Relaxed structures: Pm-3m SrMnO3(111) on Fdd2 PtF4(010)

2 cells of SrMnO3(111) on 2 of PtF4(010), with [01-1] along [001]; the film is strained by +3.3% and −0.5% in the plane and −0.4% along its normal. The learned potential PET-MAD placed the film on the substrate, for up to three pairs of terminations. DFT then relaxed up to 6 Å on each side of the interface, with the rest of the substrate held and the rest of the film rigid, and the same atoms of each slab alone.

The strained slab of Pm-3m SrMnO3(111) alone (22 Mn, 66 O and 22 Sr atoms), relaxed in r2SCAN+rVV10:
110
Lattice="-2.8441 4.7468 0 -7.9224 -4.7468 0 0 0 38.4" pbc="T T F"
O -1.126 -0.468 6.885
O -5.505 0.154 7.247
Mn -1.23 -0.559 8.445
Mn -6.423 -0.44 8.453
O -7.965 -1.402 9.105
O -2.599 -1.425 9.081
O -2.742 3.406 9.243
O -1.324 0.963 9.278
Sr -3.946 1.056 9.293
Sr -6.479 -3.682 9.381
O -5.302 -1.431 9.416
O -6.789 0.986 9.454
Mn -9.147 -2.072 10.346
Mn -3.823 -2.112 10.411
O -7.813 -2.855 11.378
O -9.19 -0.518 11.361
O -3.782 -0.492 11.374
O -5.242 1.903 11.398
O -2.57 1.894 11.465
O -5.085 -2.835 11.553
Sr -6.524 -0.512 11.58
Sr -1.145 -0.505 11.59
Mn -6.394 -3.648 12.613
Mn -3.854 1.102 12.569
O -7.719 -4.444 13.662
Sr -9.141 -2.07 13.662
O -6.449 -2.07 13.662
Sr -3.758 -2.07 13.662
O -7.872 0.303 13.662
O -5.18 0.303 13.662
O -2.488 0.303 13.662
O -3.91 2.677 13.662
Mn -6.5 -0.488 14.752
Mn -1.117 -0.488 14.752
Sr -6.399 -3.652 15.841
O -7.821 -1.279 15.841
O -5.129 -1.279 15.841
O -2.437 -1.279 15.841
O -6.551 1.094 15.841
Sr -3.86 1.094 15.841
O -1.168 1.094 15.841
O -2.59 3.468 15.841
Mn -9.141 -2.07 16.93
Mn -3.758 -2.07 16.93
O -7.77 -2.861 18.019
O -5.078 -2.861 18.019
O -9.192 -0.488 18.019
Sr -6.5 -0.488 18.019
O -3.809 -0.488 18.019
Sr -1.117 -0.488 18.019
O -5.231 1.885 18.019
O -2.539 1.886 18.019
Mn -6.399 -3.652 19.108
Mn -3.86 1.094 19.108
O -7.719 -4.444 20.198
Sr -9.141 -2.07 20.198
O -6.449 -2.07 20.198
Sr -3.758 -2.07 20.198
O -7.872 0.303 20.198
O -5.18 0.303 20.198
O -2.488 0.303 20.198
O -3.91 2.677 20.198
Mn -6.5 -0.488 21.287
Mn -1.117 -0.488 21.287
Sr -6.399 -3.652 22.376
O -7.821 -1.279 22.376
O -5.129 -1.279 22.376
O -2.437 -1.279 22.376
O -6.551 1.094 22.376
Sr -3.86 1.094 22.376
O -1.168 1.094 22.376
O -2.59 3.468 22.376
Mn -9.141 -2.07 23.465
Mn -3.758 -2.07 23.465
O -7.77 -2.861 24.554
O -5.078 -2.861 24.554
O -9.192 -0.488 24.554
Sr -6.5 -0.488 24.554
O -3.809 -0.488 24.554
Sr -1.117 -0.488 24.554
O -5.231 1.885 24.554
O -2.539 1.886 24.554
Mn -6.399 -3.652 25.643
Mn -3.86 1.094 25.643
O -7.708 -4.44 26.691
Sr -3.758 -2.055 26.665
O -6.42 -2.033 26.661
Sr -9.102 -2.092 26.831
O -2.584 0.314 26.763
O -7.865 0.407 26.774
O -5.25 0.398 26.799
O -3.984 2.725 26.788
Mn -6.514 -0.522 27.766
Mn -1.03 -0.49 27.862
O -5.056 -1.252 28.875
O -7.684 -1.219 28.866
O -1.115 0.978 28.856
Sr -3.736 1.172 28.942
O -2.494 3.436 28.875
Sr -6.496 -3.657 29.033
O -2.312 -1.261 29.211
O -6.459 1.082 29.338
Mn -3.774 -1.997 29.874
Mn -9.335 -1.926 30.4
O -7.875 -2.719 31.038
O -9.202 -0.319 31.102
O -2.735 1.866 31.074
Sr -6.647 -0.677 31.15
Sr -1.004 -0.152 31.215
O -4.179 -1.648 31.485

The strained slab of Pm-3m SrMnO3(111) alone (22 Mn, 66 O and 22 Sr atoms), relaxed in r2SCAN+rVV10:
110
Lattice="-2.8441 4.7468 0 -7.9224 -4.7468 0 0 0 38.4" pbc="T T F"
O -6.344 1.554 7.032
Sr -9.837 0.098 7.337
Sr -3.956 0.509 7.339
O -1.52 0.306 7.417
O -2.857 2.605 7.427
O -8.028 -2.105 7.452
Mn -1.466 1.866 8.296
Mn -6.832 1.828 8.602
O -4.146 -1.259 9.257
O -8.27 1.077 9.323
O -5.467 1.036 9.468
Sr -4.169 3.495 9.507
O -8.025 -3.75 9.593
Sr -6.88 -1.39 9.586
O -9.472 -1.257 9.576
O -2.848 1.042 9.586
Mn -9.55 0.243 10.606
Mn -4.101 0.287 10.619
O -2.765 -0.604 11.638
O -6.696 -2.885 11.691
O -5.438 -0.578 11.668
O -8.085 -0.506 11.681
O -4.194 1.799 11.712
Sr -1.478 1.849 11.682
O -2.888 4.201 11.725
Sr -6.881 1.821 11.791
Mn -6.758 -1.327 12.774
Mn -4.219 3.42 12.774
O -8.079 -2.118 13.863
O -5.387 -2.118 13.863
Sr -9.501 0.256 13.863
O -6.809 0.256 13.863
Sr -4.117 0.256 13.863
O -1.426 0.256 13.863
O -5.539 2.629 13.863
O -2.848 2.629 13.863
Mn -6.86 1.838 14.952
Mn -1.477 1.838 14.952
O -8.028 -3.7 16.041
O -9.45 -1.327 16.041
Sr -6.758 -1.327 16.041
O -4.067 -1.327 16.041
O -8.18 1.047 16.041
O -5.489 1.047 16.041
O -2.797 1.047 16.041
Sr -4.219 3.42 16.041
Mn -9.501 0.256 17.131
Mn -4.117 0.256 17.131
O -6.707 -2.909 18.22
O -8.129 -0.536 18.22
O -5.438 -0.536 18.22
O -2.746 -0.536 18.22
Sr -6.86 1.838 18.22
O -4.168 1.838 18.22
Sr -1.477 1.838 18.22
O -2.899 4.211 18.22
Mn -6.758 -1.327 19.309
Mn -4.219 3.42 19.309
O -8.079 -2.118 20.398
O -5.387 -2.118 20.398
Sr -9.501 0.256 20.398
O -6.809 0.256 20.398
Sr -4.117 0.256 20.398
O -1.426 0.256 20.398
O -5.539 2.629 20.398
O -2.848 2.629 20.398
Mn -6.86 1.838 21.488
Mn -1.477 1.838 21.488
O -8.028 -3.7 22.577
O -9.45 -1.327 22.577
Sr -6.758 -1.327 22.577
O -4.067 -1.327 22.577
O -8.18 1.047 22.577
O -5.489 1.047 22.577
O -2.797 1.047 22.577
Sr -4.219 3.42 22.577
Mn -9.501 0.256 23.666
Mn -4.117 0.256 23.666
O -6.707 -2.909 24.755
O -8.129 -0.536 24.755
O -5.438 -0.536 24.755
O -2.746 -0.536 24.755
Sr -6.86 1.838 24.755
O -4.168 1.838 24.755
Sr -1.477 1.838 24.755
O -2.899 4.211 24.755
Mn -4.222 3.403 25.85
Mn -6.738 -1.323 25.93
O -5.257 -2.071 26.779
Sr -9.453 0.287 26.816
Sr -4.144 0.276 26.843
O -8.035 -2.255 26.934
O -6.868 0.283 26.922
O -5.448 2.552 26.899
O -2.799 2.679 27.043
O -1.485 0.251 27.102
Mn -6.921 1.865 28.008
Mn -1.397 1.855 28.119
O -3.872 -1.226 28.892
O -8.404 1.408 28.983
O -5.595 1.155 29.11
Sr -4.246 3.377 29.089
O -9.222 -1.366 29.208
O -8.152 -3.84 29.443
O -2.919 1.189 29.466
Mn -4.337 0.164 29.894
Mn -9.386 0.276 29.883
Sr -7.022 -1.482 31.028
O -4.979 -0.377 31.365
O -8.873 0.215 31.497
